Relaxed point defects in Sr3AlSb3 (Cmce)

Each is one defect in a periodic cell, named by the atoms that it adds and removes. Nearby atoms may have rearranged, and its site needn't be the most stable one. Unless it was free, the lattice is the bulk crystal's, which may come from another functional.

Zr in place of one Al atom (Al7Sb24Sr24Zr, charge -1), relaxed in r2SCAN+rVV10:
56
Lattice="10.209 -3.4529 0 0 -13.8115 0 0 -6.9058 -13.5258" pbc="T T T"
Zr 1.508 -20.782 -13.504
Al 1.761 -13.815 -13.513
Al 8.708 -10.385 -13.44
Sb 10.18 -15.823 -12.076
Sb 10.202 -22.364 -11.986
Sb 6.824 -18.701 -11.871
Sb 6.992 -11.789 -11.867
Sb 3.277 -15.233 -11.839
Sr 6.597 -15.155 -11.781
Sr 3.63 -11.742 -11.762
Sb 3.248 -8.407 -11.842
Sr 6.649 -8.28 -11.75
Sr 3.447 -18.55 -11.717
Sr 10.158 -19.244 -11.475
Sr 10.132 -12.616 -11.491
Sr 10.188 -9.033 -8.789
Sr 0.018 -12.496 -8.729
Sr 6.594 -18.62 -8.51
Sr 3.6 -15.191 -8.509
Sr 6.636 -11.719 -8.513
Sr 3.58 -8.284 -8.507
Sb 3.264 -18.749 -8.39
Sb 6.946 -15.268 -8.422
Sb 3.297 -11.833 -8.411
Sb 6.902 -8.366 -8.393
Sb 10.207 -19.237 -8.182
Sb 0.011 -8.89 -8.19
Al 1.747 -17.275 -6.758
Al 8.455 -13.822 -6.753
Al 1.778 -10.373 -6.751
Al 8.448 -6.908 -6.764
Sb 0.008 -11.844 -5.307
Sb 10.206 -8.395 -5.339
Sb 3.335 -15.819 -5.135
Sb 6.949 -12.372 -5.078
Sb 3.285 -8.909 -5.097
Sb 6.927 -5.447 -5.119
Sr 6.654 -15.917 -4.964
Sr 3.598 -12.467 -5.005
Sr 6.622 -8.996 -5.002
Sr 3.598 -5.553 -5.008
Sr 0.033 -15.151 -4.793
Sr 0.009 -8.216 -4.784
Sr 10.101 -15.036 -2.019
Sr 10.191 -8.33 -2.008
Sr 3.566 -9.005 -1.753
Sr 3.551 -2.189 -1.81
Sr 6.549 -12.492 -1.73
Sb 3.193 -12.361 -1.668
Sb 6.882 -8.923 -1.665
Sb 3.321 -5.518 -1.654
Sr 6.695 -5.53 -1.75
Sb 6.961 -15.876 -1.573
Sb 10.189 -5.196 -1.626
Sb 10.178 -11.806 -1.442
Al 8.376 -10.37 -0.005

Zr in place of one Al atom (Al7Sb24Sr24Zr, atomic moments summing to 0.5 μB), loosely relaxed in r2SCAN+rVV10:
56
Lattice="10.209 -3.4529 0 0 -13.8115 0 0 -6.9058 -13.5258" pbc="T T T"
Zr 1.731 -20.727 -13.51
Al 8.415 -17.27 -13.521
Al 1.752 -13.822 -13.516
Al 8.51 -10.363 -13.517
Sb 10.196 -15.845 -12.058
Sb 10.077 -22.593 -12.031
Sb 6.89 -18.724 -11.867
Sb 3.266 -15.266 -11.86
Sb 6.94 -11.831 -11.864
Sr 6.601 -15.17 -11.778
Sr 3.614 -11.76 -11.758
Sb 3.294 -8.44 -11.808
Sr 3.551 -18.566 -11.697
Sr 6.639 -8.293 -11.747
Sr 10.183 -19.387 -11.523
Sr 10.137 -12.597 -11.488
Sr 10.207 -9.041 -8.755
Sr 0.006 -12.527 -8.726
Sr 6.615 -18.623 -8.512
Sr 3.59 -15.186 -8.512
Sr 6.624 -11.714 -8.518
Sr 3.6 -8.278 -8.487
Sb 3.277 -18.735 -8.394
Sb 6.937 -15.262 -8.426
Sb 3.274 -11.831 -8.407
Sb 6.92 -8.364 -8.39
Sb 0.004 -15.802 -8.193
Sb 0.011 -8.885 -8.19
Al 1.756 -17.275 -6.757
Al 8.454 -13.818 -6.761
Al 1.765 -10.371 -6.754
Al 8.442 -6.905 -6.752
Sb 0.003 -11.852 -5.329
Sb 10.204 -8.382 -5.317
Sb 3.287 -15.821 -5.117
Sb 6.955 -12.365 -5.092
Sb 3.279 -8.915 -5.099
Sb 6.924 -5.445 -5.113
Sr 6.628 -15.913 -4.997
Sr 3.619 -12.463 -5.024
Sr 6.627 -8.998 -4.99
Sr 3.59 -5.558 -5.005
Sr 0.001 -15.147 -4.751
Sr 0.012 -8.206 -4.791
Sr 10.115 -15.057 -2.024
Sr 10.192 -8.251 -1.986
Sr 3.585 -8.983 -1.756
Sr 6.639 -5.528 -1.755
Sr 3.551 -2.18 -1.799
Sr 6.608 -12.454 -1.749
Sb 3.284 -12.297 -1.702
Sb 3.28 -5.488 -1.652
Sb 6.904 -15.805 -1.638
Sb 6.912 -8.898 -1.647
Sb 10.187 -11.8 -1.452
Sb 10.09 -5.042 -1.482

Zr in place of one Al atom (Al15Sb48Sr48Zr, charge +1), relaxed in r2SCAN+rVV10:
112
Lattice="0 -13.8115 0 0 -6.9058 13.5258 -20.4181 0 0" pbc="T T T"
Al -11.957 -10.358 0
Al -8.454 -10.359 0
Al -18.648 -6.906 0.001
Al -11.957 -3.453 -0.001
Al -8.454 -3.455 0.001
Zr -18.752 -0.004 -0.001
Sb -0.07 -12.246 1.473
Sb -10.21 -8.893 1.456
Sb 0 -5.466 1.456
Sb -10.209 -1.984 1.456
Sb -13.478 -11.841 1.646
Sb -13.477 -4.921 1.65
Sb -3.271 -1.457 1.644
Sb -6.94 -11.833 1.651
Sb -17.132 -8.363 1.654
Sb -3.292 -8.371 1.653
Sb -6.939 -4.922 1.653
Sr -3.618 -4.826 1.741
Sb -17.152 -1.478 1.679
Sr -6.63 -1.365 1.75
Sr -3.617 -11.71 1.765
Sr -16.764 -11.648 1.818
Sr -13.772 -8.263 1.752
Sr -6.636 -8.269 1.752
Sr -16.804 -4.848 1.765
Sr -13.767 -1.377 1.767
Sr -10.205 -12.511 1.991
Sr -0.018 -8.988 2.009
Sr -10.206 -5.608 1.991
Sr -0.094 -2.252 2.069
Sr -10.209 -15.957 4.783
Sr -0.007 -12.497 4.797
Sr -10.212 -9.05 4.78
Sr -0.005 -5.609 4.794
Sr -16.804 -15.18 5.045
Sr -3.605 -15.158 5.018
Sr -13.78 -11.707 5.011
Sr -6.633 -11.706 5.007
Sr -16.824 -8.256 5.01
Sr -3.603 -8.257 5.005
Sr -13.782 -4.803 5
Sr -6.63 -4.803 5.004
Sb -13.486 -15.262 5.106
Sb -6.935 -15.263 5.097
Sb -17.138 -11.824 5.111
Sb -3.287 -11.816 5.109
Sb -13.492 -8.354 5.098
Sb -6.938 -8.357 5.098
Sb -17.143 -4.904 5.101
Sb -3.274 -4.896 5.086
Sb -20.414 -15.766 5.34
Sb -10.213 -12.33 5.318
Sb -20.415 -8.882 5.325
Sb -10.209 -5.422 5.316
Al -11.966 -13.811 6.767
Al -8.451 -13.812 6.762
Al -18.652 -10.36 6.762
Al -1.773 -10.358 6.762
Al -11.966 -6.905 6.758
Al -8.452 -6.907 6.762
Al -18.659 -3.454 6.763
Al -1.769 -3.453 6.762
Sb -10.21 -15.296 8.208
Sb 0.002 -11.836 8.2
Sb -10.213 -8.387 8.208
Sb -20.416 -4.952 8.185
Sb -17.141 -15.816 8.425
Sb -3.273 -15.82 8.436
Sb -13.49 -12.361 8.427
Sb -6.935 -12.364 8.425
Sb -17.136 -8.897 8.413
Sb -3.286 -8.901 8.414
Sb -13.485 -5.455 8.419
Sb -6.932 -5.457 8.427
Sr -13.781 -15.914 8.526
Sr -6.629 -15.916 8.52
Sr -16.822 -12.463 8.515
Sr -3.602 -12.461 8.518
Sr -13.778 -9.01 8.514
Sr -6.633 -9.013 8.516
Sr -3.603 -5.56 8.504
Sr -16.803 -5.54 8.48
Sr -0.001 -15.11 8.73
Sr -10.206 -11.668 8.746
Sr -0.003 -8.222 8.728
Sr -10.205 -4.761 8.742
Sr -0.09 -18.466 11.457
Sr -10.204 -15.111 11.534
Sr -0.015 -11.734 11.516
Sr -10.202 -8.207 11.534
Sr -16.76 -9.072 11.706
Sr -6.629 -19.356 11.775
Sr -13.766 -19.339 11.758
Sb -17.152 -19.245 11.845
Sr -16.806 -15.871 11.76
Sr -3.618 -15.893 11.782
Sr -13.771 -12.454 11.774
Sr -6.637 -12.45 11.773
Sr -3.617 -9.01 11.757
Sb -3.269 -19.26 11.877
Sb -13.479 -15.796 11.876
Sb -6.94 -15.798 11.871
Sb -17.131 -12.357 11.872
Sb -3.291 -12.349 11.87
Sb -13.477 -8.876 11.879
Sb -6.94 -8.888 11.874
Sb -0.073 -8.476 12.049
Sb -10.209 -18.733 12.069
Sb -20.415 -15.253 12.067
Sb -10.21 -11.826 12.07
Al -1.784 -13.813 13.524
Al -1.744 -6.907 13.523

Zr in place of one Al atom (Al7Sb24Sr24Zr, charge +1), loosely relaxed in HSE06:
56
Lattice="10.209 -3.4529 0 0 -13.8115 0 0 -6.9058 -13.5258" pbc="T T T"
Al 8.433 -17.26 -13.521
Al 1.768 -13.813 -13.524
Sb 10.135 -22.617 -12.05
Sb 0.005 -12.392 -12.076
Sb 6.931 -18.721 -11.873
Sb 3.274 -15.246 -11.87
Sb 6.951 -11.789 -11.883
Sb 3.257 -8.387 -11.851
Sr 6.605 -15.164 -11.786
Sr 3.612 -11.753 -11.764
Sr 3.657 -18.525 -11.702
Sr 6.62 -8.263 -11.744
Sr 10.201 -19.347 -11.512
Sr 10.115 -12.626 -11.441
Sr 0.006 -12.528 -8.729
Sr 10.207 -9.055 -8.711
Sr 6.615 -18.606 -8.505
Sr 3.601 -15.16 -8.512
Sr 6.612 -11.699 -8.501
Sr 3.616 -8.27 -8.47
Sb 3.272 -18.719 -8.41
Sb 6.946 -15.238 -8.441
Sb 3.27 -11.794 -8.434
Sb 6.931 -8.351 -8.408
Sb 0.006 -15.82 -8.198
Sb 0.013 -8.89 -8.177
Al 1.77 -17.266 -6.763
Al 8.452 -13.81 -6.769
Al 1.767 -10.364 -6.762
Al 8.44 -6.901 -6.76
Sb 0.005 -11.831 -5.35
Sb 0.002 -4.897 -5.327
Sb 3.287 -15.816 -5.118
Sr 3.633 -12.457 -5.059
Sb 6.957 -12.38 -5.094
Sb 3.273 -8.929 -5.096
Sb 6.935 -5.452 -5.114
Sr 6.626 -15.917 -5.037
Sr 6.619 -9.006 -5.009
Sr 3.603 -5.566 -5.023
Sr 0.002 -15.117 -4.811
Sr 0.007 -8.191 -4.801
Sr 10.121 -14.993 -2.083
Sr 10.199 -8.287 -2.014
Sr 6.633 -12.431 -1.759
Sr 3.607 -8.967 -1.765
Sr 6.61 -5.563 -1.771
Sr 3.672 -2.204 -1.827
Sb 3.266 -12.339 -1.678
Sb 3.281 -5.479 -1.659
Sb 6.965 -15.814 -1.645
Sb 6.93 -8.908 -1.648
Sb 10.128 -5.021 -1.475
Sb 10.204 -11.778 -1.448
Zr 1.663 -13.817 -0.005
Al 8.479 -3.453 -0.005

Zr in place of one Al atom (Al7Sb24Sr24Zr, atomic moments summing to 0.5 μB), loosely relaxed in HSE06:
56
Lattice="10.209 -3.4529 0 0 -13.8115 0 0 -6.9058 -13.5258" pbc="T T T"
Zr 1.74 -20.729 -13.521
Al 8.414 -17.267 -13.517
Al 1.749 -13.821 -13.517
Al 8.481 -10.366 -13.518
Sb 10.086 -22.63 -12.061
Sb 10.197 -15.857 -12.063
Sb 6.894 -18.712 -11.864
Sb 3.253 -15.253 -11.858
Sb 6.938 -11.824 -11.851
Sr 6.588 -15.167 -11.78
Sr 3.622 -11.758 -11.759
Sb 3.299 -8.41 -11.818
Sr 6.64 -8.291 -11.752
Sr 3.582 -18.553 -11.693
Sr 10.171 -19.383 -11.522
Sr 10.134 -12.603 -11.475
Sr 0.003 -12.53 -8.722
Sr 10.201 -9.055 -8.749
Sr 6.607 -18.618 -8.5
Sr 3.594 -15.176 -8.501
Sr 6.611 -11.71 -8.504
Sr 3.613 -8.283 -8.479
Sb 3.265 -18.73 -8.392
Sb 6.938 -15.255 -8.425
Sb 3.269 -11.82 -8.409
Sb 6.928 -8.358 -8.392
Sb 0.001 -15.82 -8.191
Sb 0.014 -8.905 -8.181
Al 1.753 -17.274 -6.755
Al 8.45 -13.818 -6.762
Al 1.765 -10.374 -6.752
Al 8.44 -6.907 -6.751
Sb 10.207 -15.288 -5.33
Sb 10.204 -8.366 -5.321
Sb 3.28 -15.824 -5.121
Sb 6.958 -12.375 -5.097
Sb 3.273 -8.925 -5.099
Sb 6.927 -5.454 -5.113
Sr 6.618 -15.915 -5.004
Sr 3.632 -12.463 -5.035
Sr 6.618 -9.005 -4.999
Sr 3.6 -5.566 -5.013
Sr 10.205 -18.588 -4.761
Sr 0.005 -8.203 -4.792
Sr 10.108 -15.046 -2.034
Sr 10.187 -8.256 -1.988
Sr 3.599 -8.981 -1.755
Sr 3.598 -2.193 -1.814
Sr 6.606 -12.452 -1.748
Sb 3.291 -12.324 -1.7
Sb 3.278 -5.498 -1.652
Sr 6.635 -5.534 -1.749
Sb 6.908 -15.812 -1.643
Sb 6.919 -8.906 -1.645
Sb 10.084 -5.008 -1.455
Sb 10.186 -11.786 -1.445

Zr in place of one Al atom (Al7Sb24Sr24Zr, charge -1), relaxed in HSE06:
56
Lattice="10.209 -3.4529 0 0 -13.8115 0 0 -6.9058 -13.5258" pbc="T T T"
Zr 1.485 -20.776 -13.503
Al 1.763 -13.815 -13.518
Al 8.73 -10.386 -13.432
Sb 10.178 -15.849 -12.085
Sb -0.001 -18.903 -11.987
Sb 6.825 -18.683 -11.872
Sb 6.999 -11.777 -11.874
Sb 3.224 -8.39 -11.865
Sb 3.277 -15.211 -11.842
Sr 6.594 -15.143 -11.794
Sr 3.64 -11.729 -11.771
Sr 6.656 -8.275 -11.751
Sr 3.435 -18.537 -11.709
Sr 10.161 -19.249 -11.471
Sr 10.119 -12.641 -11.483
Sr 10.194 -9.03 -8.797
Sr 0.015 -12.499 -8.731
Sr 6.585 -18.617 -8.505
Sr 3.608 -15.187 -8.506
Sr 6.63 -11.713 -8.516
Sr 3.583 -8.277 -8.513
Sb 3.266 -18.737 -8.382
Sb 6.95 -15.258 -8.422
Sb 3.284 -11.823 -8.405
Sb 6.906 -8.359 -8.384
Sb 0.005 -15.798 -8.162
Sb 0.012 -8.906 -8.178
Al 1.751 -17.281 -6.756
Al 8.45 -13.82 -6.754
Al 8.446 -6.907 -6.762
Al 1.776 -10.373 -6.749
Sb 10.204 -8.387 -5.357
Sb 0.002 -11.829 -5.321
Sb 3.327 -15.826 -5.149
Sb 6.954 -12.379 -5.082
Sb 3.28 -8.919 -5.103
Sb 6.932 -5.455 -5.128
Sr 6.648 -15.923 -4.963
Sr 3.609 -12.473 -5
Sr 6.619 -8.999 -5.002
Sr 3.61 -5.557 -5.008
Sr 0.028 -15.15 -4.778
Sr 0.007 -8.213 -4.785
Sr 10.092 -15.021 -2.021
Sr 10.195 -8.326 -2.016
Sr 6.713 -5.533 -1.75
Sr 3.539 -2.203 -1.82
Sr 6.537 -12.5 -1.721
Sb 3.171 -12.378 -1.654
Sr 3.577 -9.017 -1.744
Sb 6.889 -8.937 -1.664
Sb 3.327 -5.534 -1.65
Sb 6.978 -15.89 -1.563
Sb 10.206 -5.205 -1.619
Sb 10.176 -11.786 -1.436
Al 8.377 -10.371 -0.007
